Relaxed surfaces of Fe2SiO4 (Pnma)

Miller indices refer to the conventional cell with roughly a = 10.5 Å, b = 6.1 Å, c = 4.8 Å. A slab's termination, or an adsorbate's site, needn't be the most stable one. Unless it was free, the lattice is the bulk crystal's, which may come from another functional.

A (100) slab with OH added as an adsorbate (16 Fe, 1 H, 33 O and 8 Si atoms, net moment 1 μB), relaxed in r2SCAN+U with the first 18 atoms held:
58
Lattice="4.8328 6.1018 0 -4.8328 6.1018 0 0 0 24.0106" pbc="T T F"
Fe -2.126 7.628 6.248
Fe 2.707 7.627 6.248
O -1.488 3.266 6.363
O -1.488 5.888 6.366
O 3.346 5.887 6.364
O -1.487 9.368 6.366
Si -2.117 4.576 7.084
Si 2.717 4.577 7.084
O 1.114 4.577 7.274
O 1.113 10.677 7.275
O -3.464 7.628 7.688
O 1.368 7.628 7.688
Fe -0.005 3.093 8.126
Fe -0.006 6.06 8.126
Fe -0.006 9.195 8.125
Fe -0.005 12.162 8.127
O -1.41 4.575 8.594
O 3.423 4.577 8.594
O -1.137 1.523 9.087
O -1.138 7.632 9.086
Si -2.761 7.635 9.209
Si 2.073 7.618 9.209
O 1.4 2.838 9.908
O -3.446 6.334 9.913
O 1.402 6.31 9.903
O 1.385 8.918 9.914
Fe -2.508 4.576 10.394
Fe 2.363 4.577 10.443
Fe -0.081 1.517 11.104
Fe -0.085 7.65 11.095
O -1.018 3.282 11.544
O -1.02 5.888 11.552
O 3.806 5.886 11.659
O -1.031 9.387 11.661
Si -0.336 4.583 12.245
O -3.552 4.587 12.406
Si -0.352 10.688 12.382
O 1.275 4.582 12.451
O 0.978 7.545 12.929
O 0.983 1.62 12.957
Fe -2.469 6.197 13.292
Fe 2.356 9.08 13.297
Fe 2.415 3.081 13.478
Fe 2.415 6.091 13.467
O -1.127 4.582 13.715
O -0.945 10.688 13.925
O -1.359 7.612 14.237
O 3.467 7.662 14.214
Si 0.231 1.616 14.446
Si 0.247 7.566 14.423
O 0.711 3.035 15.133
O 0.739 6.151 15.115
O 0.911 8.839 15.147
O -3.957 6.458 15.208
Fe -0.289 4.606 15.416
Fe 0.778 10.692 15.388
O -1.94 4.786 16.353
H -2.055 5.69 16.674

A (100) slab with O added as an adsorbate (16 Fe, 33 O and 8 Si atoms), relaxed in r2SCAN+U with the first 18 atoms held:
57
Lattice="4.8328 6.1018 0 -4.8328 6.1018 0 0 0 24.0106" pbc="T T F"
Fe -2.126 7.628 6.248
Fe 2.707 7.627 6.248
O -1.488 3.266 6.363
O -1.488 5.888 6.366
O 3.346 5.887 6.364
O -1.487 9.368 6.366
Si -2.117 4.576 7.084
Si 2.717 4.577 7.084
O 1.114 4.577 7.274
O 1.113 10.677 7.275
O -3.464 7.628 7.688
O 1.368 7.628 7.688
Fe -0.005 3.093 8.126
Fe -0.006 6.06 8.126
Fe -0.006 9.195 8.125
Fe -0.005 12.162 8.127
O -1.41 4.575 8.594
O 3.423 4.577 8.594
O -1.141 1.534 9.096
O -1.129 7.637 9.102
Si -2.754 7.62 9.203
Si 2.072 7.62 9.211
O 1.383 2.828 9.881
O -3.413 6.29 9.868
O 1.394 6.315 9.911
O 1.388 8.914 9.93
Fe -2.487 4.578 10.415
Fe 2.343 4.592 10.418
Fe -0.017 1.613 11.11
Fe -0.062 7.727 11.126
O -0.994 9.525 11.543
O -1.021 3.401 11.6
O -1.048 6.02 11.733
O 3.855 6.019 11.693
Si -0.314 10.784 12.322
Si -0.347 4.676 12.358
O 1.271 4.712 12.419
O -3.525 4.645 12.461
O -3.415 7.737 12.523
O 0.982 7.782 13.015
Fe 2.425 3.061 13.299
Fe -2.479 6.342 13.289
Fe -2.354 3.047 13.401
Fe 2.37 6.212 13.396
O -1.066 10.665 13.837
O -1.045 4.632 13.873
O 3.556 7.628 14.201
O -1.351 7.64 14.299
Si 0.253 7.687 14.518
O -3.769 6.224 14.741
O 0.867 6.305 15.134
Si -0.108 1.233 15.307
Fe 0.299 4.485 15.341
O 0.73 9.065 15.285
Fe 0.056 10.823 15.438
O 0.533 2.648 15.738
O 4.153 6.181 16.353

A (100) slab with O added as an adsorbate (16 Fe, 33 O and 8 Si atoms, net moment 2 μB), relaxed in r2SCAN+U with the first 18 atoms held:
57
Lattice="4.8328 6.1018 0 -4.8328 6.1018 0 0 0 24.0106" pbc="T T F"
Fe -2.126 7.628 6.248
Fe 2.707 7.627 6.248
O -1.488 3.266 6.363
O -1.488 5.888 6.366
O 3.346 5.887 6.364
O -1.487 9.368 6.366
Si -2.117 4.576 7.084
Si 2.717 4.577 7.084
O 1.114 4.577 7.274
O 1.113 10.677 7.275
O -3.464 7.628 7.688
O 1.368 7.628 7.688
Fe -0.005 3.093 8.126
Fe -0.006 6.06 8.126
Fe -0.006 9.195 8.125
Fe -0.005 12.162 8.127
O -1.41 4.575 8.594
O 3.423 4.577 8.594
O -1.129 1.523 9.128
O -1.136 7.626 9.101
Si -2.756 7.629 9.196
Si 2.075 7.628 9.214
O 1.358 2.824 9.877
O -3.462 6.338 9.901
O 1.389 6.324 9.911
O 1.393 8.932 9.904
Fe -2.491 4.566 10.444
Fe 2.339 4.599 10.423
Fe -0.09 7.649 11.143
Fe 0.064 1.559 11.166
O -1.022 9.487 11.493
O -0.956 3.23 11.581
O -1.049 5.854 11.643
O 3.907 5.997 11.631
Si -0.325 4.548 12.334
Si -0.307 10.732 12.285
O -3.532 4.517 12.394
O 1.296 4.63 12.385
O -3.503 7.735 12.448
O 0.944 7.677 12.981
Fe -2.366 9.021 13.238
Fe -2.433 6.225 13.345
Fe 2.337 6.124 13.433
Fe 2.416 9.105 13.463
O -0.995 4.502 13.843
O -1.054 10.628 13.784
O 3.511 7.554 14.185
O -1.345 7.715 14.361
Si 0.253 7.651 14.509
O -3.81 6.222 14.748
O 0.834 6.253 15.128
O 0.847 9.045 15.185
Si -0.183 1.169 15.333
Fe 0.286 4.415 15.372
Fe 0.067 10.778 15.394
O 0.383 2.585 15.84
O 4.074 6.073 16.329

A (100) slab with O added as an adsorbate (16 Fe, 33 O and 8 Si atoms, net moment 2 μB), relaxed in r2SCAN+U with the first 18 atoms held:
57
Lattice="4.8328 6.1018 0 -4.8328 6.1018 0 0 0 24.0106" pbc="T T F"
Fe -2.126 7.628 6.248
Fe 2.707 7.627 6.248
O -1.488 3.266 6.363
O -1.488 5.888 6.366
O 3.346 5.887 6.364
O -1.487 9.368 6.366
Si -2.117 4.576 7.084
Si 2.717 4.577 7.084
O 1.114 4.577 7.274
O 1.113 10.677 7.275
O -3.464 7.628 7.688
O 1.368 7.628 7.688
Fe -0.005 3.093 8.126
Fe -0.006 6.06 8.126
Fe -0.006 9.195 8.125
Fe -0.005 12.162 8.127
O -1.41 4.575 8.594
O 3.423 4.577 8.594
O -1.146 1.532 9.103
O -1.131 7.642 9.103
Si -2.757 7.632 9.204
Si 2.066 7.613 9.214
O 1.383 2.852 9.859
O -3.424 6.307 9.876
O 1.402 6.303 9.918
O 1.371 8.908 9.924
Fe -2.512 4.566 10.407
Fe 2.365 4.58 10.433
Fe -0.028 1.581 11.103
Fe -0.071 7.729 11.12
O -1.017 3.364 11.601
O -1.058 9.479 11.646
O -1.018 5.977 11.651
O 3.843 5.989 11.71
Si -0.359 4.644 12.335
O -3.56 4.611 12.413
O -3.301 7.819 12.401
Si -0.363 10.758 12.409
O 1.26 4.629 12.522
O 0.987 7.722 12.971
Fe -2.454 6.304 13.2
Fe 2.318 3.039 13.437
Fe 2.408 6.25 13.44
Fe -2.442 3.107 13.475
O -1.094 4.721 13.841
O -1.161 10.657 13.879
O -1.254 1.625 14.161
O -1.355 7.731 14.215
O -3.782 6.275 14.495
Si 0.261 7.771 14.473
Si 0.043 1.334 15.124
O 0.891 2.784 15.135
O 0.801 9.148 15.142
O 0.816 6.417 15.189
Fe 0.299 4.612 15.261
Fe 0.082 10.914 15.639
O 4.443 6.557 16.407

A (100) slab with O added as an adsorbate (16 Fe, 33 O and 8 Si atoms), relaxed in r2SCAN+U with the first 18 atoms held:
57
Lattice="4.8328 6.1018 0 -4.8328 6.1018 0 0 0 24.0106" pbc="T T F"
Fe -2.126 7.628 6.248
Fe 2.707 7.627 6.248
O -1.488 3.266 6.363
O -1.488 5.888 6.366
O 3.346 5.887 6.364
O -1.487 9.368 6.366
Si -2.117 4.576 7.084
Si 2.717 4.577 7.084
O 1.114 4.577 7.274
O 1.113 10.677 7.275
O -3.464 7.628 7.688
O 1.368 7.628 7.688
Fe -0.005 3.093 8.126
Fe -0.006 6.06 8.126
Fe -0.006 9.195 8.125
Fe -0.005 12.162 8.127
O -1.41 4.575 8.594
O 3.423 4.577 8.594
O -1.123 1.525 9.132
O -1.141 7.634 9.099
Si -2.759 7.63 9.195
Si 2.081 7.613 9.217
O 1.347 2.82 9.883
O -3.471 6.342 9.902
O 1.404 6.303 9.902
O 1.403 8.921 9.909
Fe -2.515 4.561 10.427
Fe 2.364 4.591 10.45
Fe -0.114 7.724 11.13
Fe 0.106 1.592 11.182
O -0.977 9.565 11.452
O -0.925 3.247 11.605
O -1.082 5.889 11.582
O 3.95 6.075 11.708
Si -0.352 4.611 12.306
O -3.523 4.59 12.416
O 1.26 4.682 12.409
O -3.332 7.741 12.39
Si -0.326 10.765 12.353
O 0.953 7.696 12.936
Fe -2.458 6.277 13.296
Fe 2.388 6.201 13.426
Fe 2.302 3.06 13.493
Fe 2.369 9.162 13.517
O -1.08 4.663 13.808
O -1.133 10.631 13.798
O 3.551 7.67 14.158
O -1.357 7.6 14.254
Si 0.25 7.68 14.456
O -3.806 6.243 14.557
O 0.868 6.321 15.117
O 0.789 9.059 15.129
Si -0.044 1.252 15.201
Fe 0.307 4.523 15.27
O 0.738 2.691 15.374
Fe 0.032 10.804 15.616
O 4.29 6.384 16.392

A (100) slab (16 Fe, 32 O and 8 Si atoms, net moment 2 μB), relaxed in r2SCAN+U with the first 18 atoms held:
56
Lattice="4.8328 6.1018 0 -4.8328 6.1018 0 0 0 24.0106" pbc="T T F"
Fe -2.126 7.628 6.248
Fe 2.707 7.627 6.248
O -1.488 3.266 6.363
O -1.488 5.888 6.366
O 3.346 5.887 6.364
O -1.487 9.368 6.366
Si -2.117 4.576 7.084
Si 2.717 4.577 7.084
O 1.114 4.577 7.274
O 1.113 10.677 7.275
O -3.464 7.628 7.688
O 1.368 7.628 7.688
Fe -0.005 3.093 8.126
Fe -0.006 6.06 8.126
Fe -0.006 9.195 8.125
Fe -0.005 12.162 8.127
O -1.41 4.575 8.594
O 3.423 4.577 8.594
O -1.117 1.526 9.116
O -1.142 7.627 9.088
Si -2.759 7.628 9.195
Si 2.09 7.628 9.212
O 1.357 2.808 9.909
O -3.476 6.345 9.908
O 1.417 6.318 9.905
O 1.417 8.937 9.905
Fe -2.489 4.57 10.436
Fe 2.344 4.583 10.436
Fe -0.115 7.627 11.113
Fe 0.138 1.525 11.208
O -1.011 5.79 11.466
O -1.012 9.463 11.467
O -0.91 3.163 11.671
O 3.922 5.988 11.67
Si -0.325 4.571 12.289
Si -0.326 10.683 12.289
O -3.544 4.518 12.418
O 1.289 4.635 12.42
O -3.419 7.626 12.511
O 0.986 7.627 12.914
Fe 2.436 6.158 13.392
Fe 2.438 9.095 13.392
Fe 2.34 2.959 13.461
Fe -2.493 6.193 13.462
O -1.072 4.65 13.791
O -1.073 10.604 13.791
O 3.601 7.627 14.212
O -1.273 7.627 14.387
Si 0.322 7.627 14.452
O 1.006 6.31 15.134
O 1.006 8.944 15.133
O 0.95 2.847 15.152
Fe 0.275 4.601 15.235
O -3.883 6.306 15.152
Fe 0.276 10.653 15.232
Si -0.01 1.526 15.306

A (100) slab with O2H added as an adsorbate (16 Fe, 1 H, 34 O and 8 Si atoms, net moment 1 μB), relaxed in r2SCAN+U with the first 18 atoms held:
59
Lattice="4.8328 6.1018 0 -4.8328 6.1018 0 0 0 24.0106" pbc="T T F"
Fe -2.126 7.628 6.248
Fe 2.707 7.627 6.248
O -1.488 3.266 6.363
O -1.488 5.888 6.366
O 3.346 5.887 6.364
O -1.487 9.368 6.366
Si -2.117 4.576 7.084
Si 2.717 4.577 7.084
O 1.114 4.577 7.274
O 1.113 10.677 7.275
O -3.464 7.628 7.688
O 1.368 7.628 7.688
Fe -0.005 3.093 8.126
Fe -0.006 6.06 8.126
Fe -0.006 9.195 8.125
Fe -0.005 12.162 8.127
O -1.41 4.575 8.594
O 3.423 4.577 8.594
O -1.137 1.525 9.087
O -1.137 7.629 9.087
Si -2.76 7.629 9.208
Si 2.072 7.625 9.208
O 1.395 2.831 9.908
O -3.439 6.325 9.908
O 1.395 6.321 9.908
O 1.393 8.929 9.91
Fe -2.491 4.576 10.414
Fe 2.344 4.576 10.427
Fe -0.079 1.523 11.094
Fe -0.08 7.63 11.094
O -1.019 3.275 11.603
O -1.019 5.878 11.603
O 3.808 5.879 11.621
O -1.026 9.377 11.62
Si -0.338 4.577 12.305
Si -0.344 10.678 12.323
O -3.55 4.576 12.418
O 1.281 4.577 12.448
O 1.003 1.54 12.913
O 1.003 7.611 12.915
Fe 2.415 6.124 13.414
Fe -2.444 6.151 13.368
Fe -2.419 9.131 13.414
Fe 2.39 9.104 13.368
O -1.072 4.577 13.812
O -1.001 10.678 13.858
O -1.322 7.61 14.231
O 3.512 7.646 14.228
Si 0.282 1.567 14.414
Si 0.281 7.587 14.414
O 0.871 2.957 15.058
O 0.863 6.201 15.069
O -3.927 6.377 15.163
O 0.901 8.882 15.165
Fe 0.406 10.681 15.286
Fe -0.017 4.57 15.453
O -1.456 4.599 16.674
O -0.344 4.821 17.606
H -0.436 5.765 17.799

A (100) slab with O2H added as an adsorbate (16 Fe, 1 H, 34 O and 8 Si atoms, net moment 1 μB), relaxed in r2SCAN+U with the first 18 atoms held:
59
Lattice="4.8328 6.1018 0 -4.8328 6.1018 0 0 0 24.0106" pbc="T T F"
Fe -2.126 7.628 6.248
Fe 2.707 7.627 6.248
O -1.488 3.266 6.363
O -1.488 5.888 6.366
O 3.346 5.887 6.364
O -1.487 9.368 6.366
Si -2.117 4.576 7.084
Si 2.717 4.577 7.084
O 1.114 4.577 7.274
O 1.113 10.677 7.275
O -3.464 7.628 7.688
O 1.368 7.628 7.688
Fe -0.005 3.093 8.126
Fe -0.006 6.06 8.126
Fe -0.006 9.195 8.125
Fe -0.005 12.162 8.127
O -1.41 4.575 8.594
O 3.423 4.577 8.594
O -1.137 1.523 9.088
O -1.138 7.627 9.088
Si -2.762 7.632 9.209
Si 2.073 7.625 9.208
O 1.396 2.836 9.904
O -3.443 6.329 9.911
O 1.396 6.32 9.907
O 1.395 8.93 9.908
Fe -2.49 4.575 10.41
Fe 2.348 4.576 10.435
Fe -0.084 1.513 11.095
Fe -0.08 7.62 11.091
O -1.02 3.262 11.607
O -1.017 5.861 11.588
O 3.809 5.866 11.64
O -1.023 9.365 11.635
Si -0.333 4.567 12.301
Si -0.341 10.664 12.344
O -3.546 4.56 12.413
O 1.286 4.566 12.446
O 0.99 1.556 12.908
O 1.017 7.578 12.898
Fe 2.389 9.083 13.342
Fe -2.469 6.135 13.355
Fe 2.437 6.102 13.439
Fe -2.41 9.128 13.425
O -1.078 4.567 13.805
O -0.97 10.667 13.885
O -1.325 7.57 14.191
O 3.508 7.661 14.277
Si 0.287 1.574 14.416
Si 0.273 7.542 14.386
O 0.88 6.157 15.03
O 0.872 2.967 15.06
O -3.908 6.382 15.138
O 0.872 8.817 15.158
Fe 0.511 10.661 15.322
Fe -0.047 4.574 15.436
O -2.306 4.085 16.457
H -2.259 3.123 16.577
O -1.064 4.603 17.006

A (100) slab with O2H added as an adsorbate (16 Fe, 1 H, 34 O and 8 Si atoms, net moment 1 μB), relaxed in r2SCAN+U with the first 18 atoms held:
59
Lattice="4.8328 6.1018 0 -4.8328 6.1018 0 0 0 24.0106" pbc="T T F"
Fe -2.126 7.628 6.248
Fe 2.707 7.627 6.248
O -1.488 3.266 6.363
O -1.488 5.888 6.366
O 3.346 5.887 6.364
O -1.487 9.368 6.366
Si -2.117 4.576 7.084
Si 2.717 4.577 7.084
O 1.114 4.577 7.274
O 1.113 10.677 7.275
O -3.464 7.628 7.688
O 1.368 7.628 7.688
Fe -0.005 3.093 8.126
Fe -0.006 6.06 8.126
Fe -0.006 9.195 8.125
Fe -0.005 12.162 8.127
O -1.41 4.575 8.594
O 3.423 4.577 8.594
O -1.136 1.525 9.088
O -1.139 7.635 9.086
Si -2.762 7.633 9.21
Si 2.074 7.617 9.208
O 1.396 2.832 9.915
O -3.442 6.329 9.913
O 1.402 6.308 9.898
O 1.385 8.916 9.913
Fe -2.504 4.573 10.395
Fe 2.358 4.579 10.442
Fe -0.083 1.532 11.113
Fe -0.083 7.665 11.088
O -1.019 3.293 11.557
O -1.011 5.899 11.553
O 3.805 5.905 11.66
O -1.038 9.405 11.662
Si -0.334 4.593 12.258
O -3.554 4.601 12.404
O 1.278 4.584 12.449
Si -0.353 10.705 12.372
O 0.986 7.579 12.901
O 0.978 1.617 12.982
Fe -2.458 6.212 13.235
Fe 2.362 9.096 13.337
Fe 2.403 3.098 13.482
Fe 2.404 6.111 13.475
O -1.13 4.608 13.724
O -0.944 10.713 13.924
O -1.359 7.621 14.215
O 3.479 7.662 14.246
Si 0.252 7.57 14.396
Si 0.242 1.636 14.481
O 0.773 6.151 15.04
O 0.714 3.07 15.139
O 0.9 8.854 15.118
O -3.923 6.488 15.269
Fe -0.318 4.641 15.449
Fe 0.644 10.702 15.359
O -2.061 4.539 16.319
H -2.305 6.437 16.251
O -1.668 5.881 16.761

A (100) slab with O2H added as an adsorbate (16 Fe, 1 H, 34 O and 8 Si atoms, net moment 1 μB), relaxed in r2SCAN+U with the first 18 atoms held:
59
Lattice="4.8328 6.1018 0 -4.8328 6.1018 0 0 0 24.0106" pbc="T T F"
Fe -2.126 7.628 6.248
Fe 2.707 7.627 6.248
O -1.488 3.266 6.363
O -1.488 5.888 6.366
O 3.346 5.887 6.364
O -1.487 9.368 6.366
Si -2.117 4.576 7.084
Si 2.717 4.577 7.084
O 1.114 4.577 7.274
O 1.113 10.677 7.275
O -3.464 7.628 7.688
O 1.368 7.628 7.688
Fe -0.005 3.093 8.126
Fe -0.006 6.06 8.126
Fe -0.006 9.195 8.125
Fe -0.005 12.162 8.127
O -1.41 4.575 8.594
O 3.423 4.577 8.594
O -1.138 1.524 9.088
O -1.139 7.629 9.088
Si -2.762 7.632 9.209
Si 2.072 7.625 9.209
O 1.395 2.836 9.905
O -3.443 6.329 9.91
O 1.395 6.32 9.908
O 1.393 8.929 9.909
Fe -2.493 4.577 10.409
Fe 2.347 4.577 10.434
Fe -0.084 1.519 11.092
Fe -0.086 7.628 11.092
O -1.023 3.271 11.604
O -1.022 5.87 11.592
O 3.806 5.875 11.64
O -1.027 9.374 11.633
Si -0.338 4.575 12.301
Si -0.346 10.673 12.345
O -3.55 4.569 12.412
O 1.279 4.576 12.451
O 0.99 1.57 12.904
O 1.007 7.59 12.903
Fe -2.474 6.147 13.349
Fe 2.382 9.09 13.335
Fe 2.431 6.112 13.435
Fe -2.413 9.139 13.43
O -1.087 4.574 13.806
O -0.972 10.673 13.887
O -1.332 7.576 14.196
O 3.504 7.666 14.258
Si 0.281 1.586 14.409
Si 0.266 7.552 14.393
O 0.872 6.165 15.038
O 0.859 2.978 15.061
O -3.916 6.395 15.134
O 0.86 8.826 15.17
Fe 0.509 10.675 15.327
Fe -0.062 4.584 15.434
O -2.351 4.129 16.477
H -2.317 3.175 16.647
O -1.101 4.653 16.993

A (100) slab (16 Fe, 32 O and 8 Si atoms), relaxed in r2SCAN+U with the first 18 atoms held:
56
Lattice="4.8328 6.1018 0 -4.8328 6.1018 0 0 0 24.0106" pbc="T T F"
Fe -2.126 7.628 6.248
Fe 2.707 7.627 6.248
O -1.488 3.266 6.363
O -1.488 5.888 6.366
O 3.346 5.887 6.364
O -1.487 9.368 6.366
Si -2.117 4.576 7.084
Si 2.717 4.577 7.084
O 1.114 4.577 7.274
O 1.113 10.677 7.275
O -3.464 7.628 7.688
O 1.368 7.628 7.688
Fe -0.005 3.093 8.126
Fe -0.006 6.06 8.126
Fe -0.006 9.195 8.125
Fe -0.005 12.162 8.127
O -1.41 4.575 8.594
O 3.423 4.577 8.594
O -1.137 1.526 9.086
O -1.137 7.628 9.087
Si -2.76 7.627 9.208
Si 2.073 7.626 9.208
O 1.393 2.826 9.911
O -3.437 6.322 9.906
O 1.395 6.322 9.907
O 1.393 8.928 9.911
Fe -2.493 4.577 10.419
Fe 2.34 4.577 10.419
Fe -0.076 1.531 11.098
Fe -0.076 7.633 11.098
O -1.023 3.281 11.606
O -1.021 5.888 11.611
O 3.812 5.889 11.611
O -1.024 9.383 11.606
Si -0.344 4.583 12.309
Si -0.343 10.685 12.309
O -3.553 4.581 12.43
O 1.279 4.582 12.431
O 1.007 1.532 12.923
O 1.007 7.634 12.923
Fe -2.423 6.15 13.39
Fe 2.41 6.149 13.39
Fe -2.423 9.117 13.393
Fe 2.41 9.117 13.393
O -1.048 4.582 13.829
O -1.048 10.684 13.829
O -1.303 7.633 14.242
O 3.53 7.633 14.242
Si 0.3 1.532 14.433
Si 0.299 7.633 14.433
O 0.928 2.842 15.152
O -3.905 6.322 15.153
O 0.928 6.323 15.152
O 0.928 8.944 15.153
Fe 0.29 4.583 15.271
Fe 0.29 10.684 15.27
